Relaxed structures: amorphous In64Mg22Sn14 oxide

A learned potential made each cell by melting and quenching, and DFT then relaxed it at 0 K.

A cell of the glass, with its volume free (In26Mg9O60Sn6), relaxed in r2SCAN+rVV10:
101
Lattice="10.9417 0 0 0 10.9417 0 0 0 10.9417" pbc="T T T"
O 4.29 6.143 0.038
Mg 4.813 7.99 0.137
Mg 6.128 5.454 0.288
In 10.829 5.632 0.297
O 8.211 9.7 0.293
Sn 8.482 3.371 0.372
Mg 1.004 2.618 0.556
In 3.341 0.104 0.72
O 8.033 5.311 0.936
O 1.609 6.624 0.918
O 6.594 7.593 0.868
O 10.377 3.728 1.038
O 9.731 7.461 0.998
O 3.281 8.949 0.963
In 5.549 2.358 1.227
O 2.403 3.807 1.243
Sn 9.907 9.623 1.429
O 5.467 0.039 1.551
O 1.862 1.164 1.692
Mg 6.817 9.397 1.722
O 5.24 4.458 1.853
In 3.301 5.53 1.893
O 7.513 2.665 2.042
O 9.995 0.516 2.364
In 8.4 6.799 2.522
O 0.571 9.19 2.557
O 8.484 8.99 2.881
In 2.685 2.791 3.021
O 4.093 7.098 2.984
In 2.529 8.481 2.978
O 4.688 2.093 3.137
Mg 0.893 0.211 3.215
In 8.742 1.753 3.515
In 6.313 4.252 3.55
Sn 5.089 0.119 3.614
O 5.873 9.172 3.566
O 3.179 10.405 3.577
O 2.531 4.743 3.945
O 7.016 6.176 4.024
O 9.911 6.594 3.956
Mg 10.795 8.401 4.311
O 7.112 0.571 4.369
O 1.653 1.775 4.473
Mg 0.736 5.724 4.498
O 10.579 4.108 4.582
O 1.663 7.513 4.642
O 7.802 3.352 4.716
In 5.266 7.328 4.655
In 7.616 9.456 4.785
O 0.877 10.116 4.969
Mg 8.929 5.153 5.066
O 9.827 1.322 5.219
O 5.215 3.923 5.318
O 4.739 0.707 5.533
In 2.63 0.202 5.661
Sn 0.303 2.684 5.74
O 9.355 8.932 5.726
In 6.266 2.155 5.756
In 3.455 4.723 5.876
O 6.335 8.421 6.088
O 4.068 6.656 6.362
In 10.414 10.647 6.376
O 0.396 6.442 6.643
O 1.794 3.835 6.73
In 2.086 7.831 6.78
O 3.356 9.55 6.847
O 8.552 5.909 6.888
O 1.186 1.092 7.077
O 10.141 3.25 7.321
In 9.72 7.715 7.481
O 6.716 2.819 7.674
O 0.446 9.115 7.694
In 6.25 7.62 7.918
O 3.83 1.345 7.973
In 10.86 5.031 8.085
O 9.591 0.321 8.227
In 7.681 4.58 8.191
In 2.174 2.611 8.425
Sn 4.262 10.334 8.43
O 3.987 3.908 8.512
O 8.075 8.623 8.607
O 6.037 0.375 8.904
Mg 9.805 2.198 8.932
O 2.372 7.28 8.851
In 0.656 10.769 9.042
Sn 5.294 2.365 9.054
O 6.732 6.12 9.273
O 5.077 8.702 9.25
O 10.109 6.633 9.395
O 9.174 4.066 9.512
In 3.079 5.475 9.528
In 7.98 10.731 9.459
O 1.26 4.476 9.609
O 0.74 1.808 9.727
O 2.674 10.316 9.699
O 8.622 1.585 10.406
O 6.411 3.457 10.434
In 8.259 7.448 10.403
In 1.726 8.289 10.557
O 4.187 1.807 10.689
O 0.154 9.635 10.714

A cell of the glass, with its volume free (In26Mg9O58Sn5), relaxed in r2SCAN+rVV10:
98
Lattice="10.7541 0 0 0 10.7541 0 0 0 10.7541" pbc="T T T"
O 8.68 6.214 0.003
O 3.361 4.693 0.102
Sn 10.336 3.035 0.163
O 6.049 7.75 0.395
O 1.005 10.077 0.476
O 4.47 1.942 0.556
O 0.822 7.216 0.59
O 6.465 4.677 0.686
O 1.433 2.408 0.751
O 8.762 9.219 0.787
In 2.487 8.571 0.979
O 4.271 9.648 1.014
O 9.648 1.284 1.065
Sn 1.87 5.533 1.163
O 7.06 1.51 1.291
O 9.472 3.996 1.751
O 3.539 6.818 1.784
Mg 4.152 0.546 1.945
In 5.739 3.071 1.875
In 8.137 5.599 1.889
Mg 10.403 8.516 1.887
In 0.739 0.815 2.061
Mg 5.375 8.225 2.192
In 8.086 10.646 2.209
Mg 8.751 2.57 2.802
O 9.356 7.104 2.945
O 1.347 5.297 3.036
O 6.573 6.518 2.986
O 1.476 8.415 2.998
O 2.543 0.792 3.083
O 4.397 4.026 3.144
O 6.835 9.288 3.112
O 10.004 10.19 3.108
O 5.251 1.269 3.526
O 10.607 2.087 3.601
O 7.184 3.721 3.56
Mg 3.164 7.155 3.835
O 4.109 9.018 3.797
O 8.143 1.132 4.131
Mg 0.679 3.758 4.106
Sn 5.756 5.11 4.282
In 0.258 6.912 4.26
In 3.688 2.394 4.406
In 7.823 7.736 4.368
In 2.353 9.889 4.488
In 5.625 10.176 4.631
Sn 9.979 0.595 4.924
O 4.587 6.497 4.968
O 2.191 3.476 5.345
In 6.856 2.311 5.351
O 10.705 5.031 5.396
O 1.946 7.193 5.444
O 0.617 10.029 5.515
O 5.196 3.6 5.746
O 7.103 5.961 5.652
O 9.52 7.557 5.698
O 3.188 0.778 5.807
O 6.696 8.775 5.807
O 5.952 0.659 6.33
O 10.687 1.966 6.344
In 8.914 5.24 6.373
In 1.888 5.281 6.501
O 8.182 3.224 6.644
O 9.017 10.595 6.646
In 5.539 7.253 6.829
In 1.868 1.978 6.988
O 4.086 8.918 7.063
In 10.403 8.873 7.068
Mg 4.225 0.156 7.448
O 3.666 6.12 7.402
In 7.113 10.083 7.547
In 4.712 4.234 7.733
In 9.242 1.877 7.884
O 0.989 6.648 7.931
Sn 2.653 7.835 7.941
O 2.648 3.693 8.046
O 1.411 9.387 8.138
O 8.896 5.775 8.299
O 6.54 8.324 8.493
O 2.931 1.146 8.675
O 5.816 5.762 8.749
O 5.995 3.08 8.897
O 9.621 8.598 9.039
O 5.405 10.653 8.995
O 8.033 0.528 9.102
O 0.089 1.26 9.213
Mg 1.61 0.013 9.448
In 7.482 4.649 9.447
O 8.927 3.178 9.554
In 10.474 6.445 9.572
O 3.434 7.815 9.818
In 7.824 7.937 10.049
Mg 5.026 9.029 9.959
In 6.271 1.405 10.056
In 2.956 2.788 10.074
In 9.702 10.496 10.182
O 0.639 4.71 10.444
In 4.88 6.091 10.707

A cell of the glass, with its volume free (In26Mg9O60Sn6), relaxed in r2SCAN+rVV10:
101
Lattice="11.0795 0 0 0 11.0795 0 0 0 11.0795" pbc="T T T"
O 10.689 1.716 0.007
O 5.575 6.932 0.035
O 2.804 0.772 0.168
O 10.818 5.369 0.243
O 6.368 9.638 0.16
Mg 8.829 2.262 0.544
O 3.378 9.085 0.631
In 8.786 5.161 0.879
In 1.293 2.138 1.076
O 3.459 2.954 1.291
O 8.136 7.043 1.404
O 0.808 7.763 1.367
In 7.753 10.561 1.469
In 5.047 8.206 1.599
In 9.962 8.219 1.579
In 1.28 5.817 1.733
In 5.434 1.971 1.752
In 2.987 10.576 1.98
O 7.427 1.412 2.101
O 8.988 3.616 2.083
O 9.67 10.181 2.21
O 1.201 3.779 2.525
O 1.293 0.548 2.555
O 4.743 0.333 2.762
O 6.75 9.223 2.816
O 5.29 3.683 2.933
O 2.927 5.896 3.007
Sn 3.282 3.934 3.052
O 5.685 6.726 3.245
Mg 8.454 2.391 3.413
O 3.874 8.961 3.547
O 9.455 7.544 3.618
Sn 7.463 7.509 3.737
Sn 10.861 10.818 3.714
O 10.075 1.531 3.92
O 0.862 9.113 3.934
O 2.797 2.578 4.391
Mg 3.924 7.031 4.364
In 5.533 10.243 4.36
In 0.694 2.552 4.519
In 6.063 4.716 4.455
O 7.46 3.106 4.922
O 7.617 5.932 5.103
O 10.526 4.112 5.223
In 2.425 9.729 5.201
O 4.302 5.315 5.333
In 10.656 8.02 5.256
O 1.09 0.464 5.408
O 6.74 8.516 5.424
O 9.726 10.021 5.365
O 7.007 0.053 5.734
Mg 8.717 4.39 5.704
O 4.054 10.878 5.78
O 1.048 6.699 5.913
O 3.535 8.062 6.196
In 3.21 1.625 6.324
In 6.764 1.969 6.512
O 4.891 2.843 6.603
In 0.765 4.825 6.602
Sn 8.083 9.597 6.568
O 1.606 2.974 6.715
O 9.162 7.625 6.765
O 1.031 9.191 6.861
Mg 10.932 10.794 6.881
In 4.334 4.734 7.321
In 7.343 6.555 7.32
O 7.796 4.464 7.453
Sn 2.01 7.568 7.524
In 4.911 8.668 7.74
O 2.424 5.529 8.021
O 5.344 6.521 8.008
O 9.414 9.966 8.065
O 10.57 1.049 8.217
O 6.98 8.758 8.161
O 2.794 1.335 8.508
O 7.093 1.682 8.45
O 10.873 4.409 8.468
In 0.874 2.353 8.635
In 9.889 8.081 8.821
O 4.782 10.475 8.763
Mg 8.996 4.617 8.962
O 0.622 7.156 9.043
O 3.185 8.222 9.027
O 8.459 6.535 9.292
O 4.741 4.187 9.363
Mg 6.53 3.232 9.521
In 2.876 10.509 9.63
In 6.484 0.123 9.702
Sn 1.083 5.289 9.797
Mg 4.297 6.145 9.932
O 0.919 9.823 9.985
In 10.203 10.995 10.001
In 3.692 2.51 10.192
O 1.748 3.413 10.21
O 8.13 3.81 10.482
In 7.318 7.875 10.516
O 8.309 0.5 10.738
O 5.63 1.857 10.745
O 9.293 8.886 10.706
Mg 1.836 8.151 10.798
O 2.501 6.13 10.935

A cell of the glass, with its volume free (In26Mg9O60Sn6), relaxed in r2SCAN+rVV10:
101
Lattice="10.8812 0 0 0 10.8812 0 0 0 10.8812" pbc="T T T"
O 6.916 0.917 0.022
O 4.923 2.974 0.215
O 10.078 8.534 0.337
Mg 8.693 1.574 0.623
O 2.262 1.806 0.552
O 1.88 9.946 0.708
O 4.702 10.001 0.709
O 1.942 7.112 1.003
In 8.767 4.688 1.082
O 4.668 6.756 1.198
In 2.947 5.358 1.429
Mg 0.584 2.556 1.516
In 10.693 10.462 1.518
In 6.655 10.223 1.596
In 3.358 0.476 1.677
O 9.481 2.898 1.815
O 6.92 8.051 1.986
O 8.626 0.027 2.056
Mg 5.481 3.375 2.059
O 6.867 4.88 2.195
In 9.071 7.946 2.164
O 9.754 6.027 2.372
O 1.47 4.086 2.509
In 2.095 8.375 2.594
O 0.364 1.101 2.913
O 4.184 1.954 2.934
O 4.247 4.771 2.942
Sn 5.636 6.41 2.937
O 0.08 8.985 2.942
O 6.952 2.456 3.222
Mg 9.285 1.76 3.424
O 2.875 10.15 3.452
O 6.062 10.662 3.585
O 4.137 7.533 3.848
In 0.056 5.102 3.862
O 1.342 6.933 3.931
In 2.808 3.365 4.007
Mg 7.556 4.23 4.043
O 8.68 8.545 4.146
Mg 1.418 0.377 4.386
O 9.469 3.605 4.445
Sn 5.598 1.762 4.48
O 6.785 6.048 4.595
In 4.552 9.49 4.693
Mg 7.651 10.132 4.684
In 10.759 8.313 4.991
O 4.499 3.315 5.208
O 8.82 0.727 5.32
O 2.027 1.906 5.35
O 1.674 4.694 5.37
O 9.675 6.336 5.427
In 2.791 6.662 5.451
Sn 7.9 7.4 5.655
O 6.395 8.804 5.666
O 4.804 0.466 5.751
O 6.934 3.201 5.846
O 0.68 10.147 5.796
In 8.886 2.816 6.289
O 3.518 8.627 6.379
O 1.135 7.487 6.552
O 9.214 8.837 6.692
In 5.285 4.07 6.919
Sn 9.975 10.798 6.901
In 1.807 3.071 7.004
O 4.162 5.93 6.97
In 10.789 5.971 7.177
O 10.386 1.886 7.349
O 7.132 6.876 7.445
In 5.278 7.954 7.384
Mg 1.791 9.07 7.529
In 4.227 0.74 7.683
O 9.38 4.362 7.722
O 3.789 2.82 8.009
O 1.324 4.828 8.108
O 5.362 9.873 8.251
O 6.161 1.545 8.374
O 0.206 9.977 8.495
O 8.625 10.796 8.479
O 6.221 4.48 8.727
In 8.05 5.57 8.77
In 3.045 5.983 8.788
O 2.854 10.453 8.777
O 9.868 6.877 8.867
O 1.434 2.354 9
O 1.889 7.704 9.22
In 9.367 8.872 9.183
Sn 6.827 10.682 9.212
In 10.465 3.271 9.27
O 4.658 7.444 9.393
In 1.256 0.452 9.826
Sn 6.403 2.84 9.861
Mg 3.123 2.935 10.048
O 8.344 3.174 10.197
O 7.389 9.024 10.212
In 3.316 8.877 10.327
O 2.856 4.784 10.388
In 0.367 6.753 10.559
O 7.826 6.12 10.71
O 10.61 4.749 10.751
O 10.476 1.113 10.879
In 6.21 7.36 10.862

A cell of the glass, with its volume free (In26Mg9O60Sn6), relaxed in r2SCAN+rVV10:
101
Lattice="10.9798 0 0 0 10.9798 0 0 0 10.9798" pbc="T T T"
In 3.207 10.555 0.038
In 4.086 2.727 0.193
In 5.9 8.66 0.173
Mg 3.666 5.79 0.264
O 5.384 1.283 0.651
O 9.827 9.013 0.651
Sn 0.767 8.074 0.752
In 7.371 1.718 1.002
O 2.564 7.205 1.023
O 10.32 3.757 1.065
O 2.716 3.917 1.166
O 5.34 5.156 1.21
Mg 9.399 5.433 1.177
O 4.455 9.469 1.48
O 2.873 0.812 1.664
O 10.697 6.78 1.843
O 10.701 0.802 1.885
O 6.922 7.873 1.919
O 6.898 10.763 2.278
O 1.444 9.287 2.379
In 8.971 7.897 2.513
In 4.891 0.482 2.583
O 8.299 2.146 2.762
In 3.281 8.2 2.756
Sn 1.358 0.383 2.878
In 10.288 2.723 2.862
O 8.342 5.716 2.855
In 6.247 5.833 2.93
Mg 2.867 3.433 3.139
Mg 6.077 8.908 3.349
O 4.487 2.346 3.368
O 9.98 9.548 3.386
In 8.469 0.123 3.595
O 1.311 2.279 3.587
O 4.847 7.241 3.72
O 4.683 10.084 4.165
Sn 0.483 8.634 4.461
O 10.143 3.806 4.619
O 2.59 4.678 4.606
O 5.641 4.738 4.617
O 2.293 7.824 4.64
O 7.538 9.373 4.616
Mg 9.058 5.502 4.716
O 9.942 7.316 4.708
O 1.568 10.543 4.686
O 9.827 0.953 4.883
Mg 3.629 6.255 5.056
In 5.38 2.662 5.177
O 7.188 1.496 5.399
Mg 3.319 10.283 5.62
In 1.023 3.891 5.676
O 7.63 6.799 5.655
In 6.194 10.56 5.886
Mg 0.312 0.307 6.021
Sn 9.029 2.403 6.035
Sn 8.742 8.405 6.129
O 4.444 0.942 6.186
O 8.28 4.268 6.231
O 10.707 9.323 6.307
In 6.368 5.428 6.473
O 0.063 2.158 6.746
O 0.057 5.468 6.791
O 4.612 9.435 6.932
O 4.389 6.211 7.009
O 5.433 3.534 7.075
O 7.785 9.906 7.101
O 2.276 3.446 7.374
O 1.874 10.912 7.464
In 9.196 5.294 7.889
O 9.152 7.429 7.949
O 2.175 7.739 8.018
O 8.633 2.155 8.072
In 3.836 4.466 8.113
In 4.328 0.28 8.205
In 1.448 1.833 8.345
In 4.243 7.921 8.32
In 0.829 9.256 8.331
O 7.179 5.158 8.478
In 1.012 6.04 8.516
O 6.189 0.967 8.717
In 6.705 2.967 8.67
In 8.035 0.024 8.831
O 9.987 9.997 9.065
O 10.488 4.553 9.41
O 4.419 9.637 9.645
O 3.184 1.382 9.672
O 2.43 5.113 9.731
O 4.99 3.932 9.754
O 0.133 7.455 9.85
Sn 9.109 8.124 9.873
O 7.426 9.209 9.916
Mg 9.47 2.833 9.975
O 0.369 1.955 10.098
O 5.06 6.961 10.08
In 6.595 5.397 10.511
O 8.732 0.999 10.596
O 7.622 3.443 10.644
O 1.338 9.79 10.557
O 8.401 6.477 10.81
In 1.025 3.884 10.89
In 10.531 0.026 10.952

A cell of the glass, with its volume free (In26Mg9O58Sn5), relaxed in r2SCAN+rVV10:
98
Lattice="10.866 0 0 0 10.866 0 0 0 10.866" pbc="T T T"
O 4.484 6.701 0.072
O 7.51 1.338 0.343
O 8.55 4.126 0.517
In 5.659 0.243 0.705
In 3.594 3.283 0.762
In 0.128 8.349 0.884
Sn 9.368 0.694 1.112
O 7.034 6.647 1.055
O 9.931 6.629 1.057
In 2.104 0.415 1.269
O 6.039 9.193 1.413
Mg 7.353 2.891 1.645
O 9.311 9.597 1.566
In 3.055 7.233 1.69
O 5.396 3.423 1.809
In 5.77 5.428 2.086
O 0.248 0.838 2.183
Mg 9.183 5.09 2.22
In 7.858 8.228 2.202
O 2.875 2.222 2.45
O 3.091 9.583 2.386
O 3.224 5.177 2.596
O 1.187 7.751 2.691
O 5.567 0.626 2.837
O 8.57 1.546 2.779
O 7.497 4.378 3.017
O 4.85 7.185 2.95
O 0.03 4.71 3.084
Mg 5.027 9.331 3.189
Mg 4.594 2.261 3.535
In 1.826 3.825 3.536
O 8.749 6.871 3.584
In 7.406 0.139 3.9
In 10.754 6.575 3.965
O 6.942 8.979 3.966
In 10.463 1.198 4.158
In 2.14 9.144 4.274
In 4.221 5.902 4.548
O 1.067 2.484 4.943
In 7.367 3.609 4.943
O 5.217 3.954 4.907
Mg 7.555 7.341 5.13
O 4.181 9.857 5.06
O 0.97 10.584 5.143
O 9.111 10.734 5.086
O 6.686 1.482 5.368
O 3.644 1.731 5.351
O 9.17 2.66 5.392
O 2.618 4.794 5.432
O 3.091 7.522 5.374
O 0.523 7.932 5.402
O 5.708 6.848 5.764
O 10.782 5.402 5.941
Sn 5.05 0.53 6.107
O 7.765 5.286 6.1
Mg 1.839 1.071 6.327
In 10.26 9.43 6.328
In 10.822 3.34 6.501
In 1.693 6.498 6.524
In 3.862 3.489 6.629
Mg 8.578 1.207 6.658
In 4.635 8.402 6.68
O 8.712 7.833 6.759
O 6.133 9.898 6.826
O 10.859 1.339 7.223
In 9.354 5.882 7.352
In 6.276 5.724 7.535
O 4.949 1.676 7.782
O 8.951 10.481 7.802
O 2.361 2.686 7.87
O 2.704 10.748 7.878
O 7.761 2.23 8.132
O 4.436 4.999 8.084
O 3.242 7.895 8.237
In 7.536 9.085 8.221
O 0.472 9.151 8.215
O 1.619 5.675 8.357
O 5.936 7.598 8.405
O 10.379 4.101 8.454
O 7.929 5.255 8.809
In 10.6 0.193 8.933
Sn 3.394 1.305 9.133
Mg 6.442 1.287 9.131
Mg 1.361 3.794 9.244
Sn 2.181 9.256 9.308
Sn 3.24 6.165 9.419
In 8.815 3.186 9.545
O 6.182 10.229 9.641
O 8.175 8.174 10.003
O 10.06 1.602 10.34
O 4.887 1.919 10.417
O 2.094 1.996 10.538
O 2.588 4.653 10.544
In 8.522 6.197 10.522
In 5.985 8.163 10.471
O 3.431 10.451 10.482
O 1.975 7.66 10.671
O 0.742 10.105 10.714
